Relaxed point defects in CoGa (Pm-3m)

Each is one defect in a periodic cell, named by the atoms that it adds and removes. Nearby atoms may have rearranged, and its site needn't be the most stable one. Unless it was free, the lattice is the bulk crystal's, which may come from another functional.

One Co vacancy (Co31Ga32, net moment 0.7 μB), relaxed in r2SCAN:
63
Lattice="5.7651 5.7651 5.6035 -5.7651 5.7651 5.6035 -5.7651 -5.7651 5.6035" pbc="T T T"
Ga -1.399 -1.399 1.361
Ga -1.399 1.399 1.361
Ga 1.399 1.399 1.361
Co -2.883 -2.883 2.802
Co 0 0 2.844
Co -2.883 2.883 2.802
Co 2.883 2.883 2.802
Ga -4.315 -1.436 4.194
Ga -1.448 -1.448 4.202
Ga -4.315 1.436 4.194
Ga -1.448 1.448 4.202
Ga 1.448 1.448 4.202
Ga -1.436 4.315 4.194
Ga 1.436 4.315 4.194
Co -2.903 -2.903 5.603
Co -5.765 -2.835 5.603
Co -5.765 0 5.603
Co -2.883 0 5.603
Co 0 0 5.603
Co -5.765 2.835 5.603
Co -2.903 2.903 5.603
Co 0 2.883 5.603
Co 2.903 2.903 5.603
Co -2.835 5.765 5.603
Co 0 5.765 5.603
Co 2.835 5.765 5.603
Ga -7.215 -1.436 7.013
Ga -4.315 -1.436 7.013
Ga -1.448 -1.448 7.005
Ga -7.215 1.436 7.013
Ga -4.315 1.436 7.013
Ga -1.448 1.448 7.005
Ga 1.448 1.448 7.005
Ga -1.436 4.315 7.013
Ga 1.436 4.315 7.013
Ga -4.367 4.367 6.965
Ga -1.436 7.215 7.013
Ga 1.436 7.215 7.013
Co -5.765 -2.903 8.382
Co -8.668 0 8.429
Co -5.765 0 8.405
Co -2.862 0 8.429
Co 0 0 8.363
Co -5.765 2.903 8.382
Co -2.883 2.883 8.405
Co 0 2.862 8.429
Co -2.903 5.765 8.382
Co 0 5.765 8.405
Co 2.903 5.765 8.382
Co 0 8.668 8.429
Ga -1.399 -1.399 9.846
Ga -1.399 1.399 9.846
Ga 1.399 1.399 9.846
Ga -7.201 1.45 9.797
Ga -4.329 1.45 9.797
Ga -4.317 4.317 9.806
Ga -1.45 4.329 9.797
Ga -1.45 7.201 9.797
Co -5.765 2.882 11.207
Co -2.863 2.863 11.207
Co -2.882 5.765 11.207
Ga -4.317 4.317 12.608
Ga -4.367 4.367 15.449

One Ga vacancy (Co32Ga31, net moment 2.5 μB), relaxed in r2SCAN:
63
Lattice="5.7651 5.7651 5.6035 -5.7651 5.7651 5.6035 -5.7651 -5.7651 5.6035" pbc="T T T"
Ga -1.442 -1.442 1.401
Co 1.471 1.471 1.469
Co -2.885 -2.885 2.806
Co 0.009 0.009 2.807
Co -0.028 2.867 2.788
Ga 1.493 1.493 4.137
Ga -1.44 -1.44 4.206
Ga -4.317 1.435 4.211
Ga -1.451 1.431 4.217
Ga 1.483 4.295 4.175
Ga 4.285 4.285 4.166
Ga -4.333 -4.333 4.251
Co -5.756 -2.867 5.611
Co -2.888 -2.888 5.558
Co -5.759 -0.002 5.608
Co -2.887 -0.026 5.63
Co 0.004 0.004 5.601
Co -2.881 2.886 5.604
Co 0.026 2.879 5.578
Co 2.881 2.881 5.643
Co 5.755 5.755 5.6
Ga -7.182 -4.332 6.987
Ga -4.263 -1.537 7.048
Ga -1.478 -1.478 7.042
Ga -7.199 1.435 7.005
Ga -4.328 1.445 6.996
Ga -1.431 1.446 6.997
Ga 1.434 1.434 7.007
Ga -4.332 4.349 6.987
Ga -1.425 4.318 6.994
Ga 1.435 4.331 7.005
Co -8.64 -2.884 8.403
Co -8.649 0.004 8.406
Co -5.735 -0.02 8.399
Co -2.885 0.042 8.406
Co -0.016 -0.016 8.409
Co -5.761 2.883 8.403
Co -2.884 2.89 8.403
Co 0.004 2.882 8.406
Co -2.898 5.737 8.392
Co -0.02 5.796 8.399
Co 2.883 5.769 8.403
Co 0.042 8.645 8.406
Ga -10.083 -1.434 9.811
Ga -7.204 -1.434 9.808
Ga -7.196 1.434 9.804
Ga -4.33 1.448 9.815
Ga -1.434 1.447 9.811
Ga -4.335 4.314 9.821
Ga -1.434 4.327 9.808
Ga 1.434 4.334 9.804
Ga -1.47 7.248 9.779
Co -8.632 0.009 11.214
Co -5.767 0.006 11.211
Co -2.877 -0.013 11.19
Co -5.792 2.879 11.234
Co -2.879 2.884 11.208
Co -2.886 5.791 11.181
Co -0.013 8.653 11.19
Ga -4.32 1.437 12.6
Ga -4.32 4.334 12.601
Ga -1.447 4.34 12.598
Ga -7.302 1.503 12.651
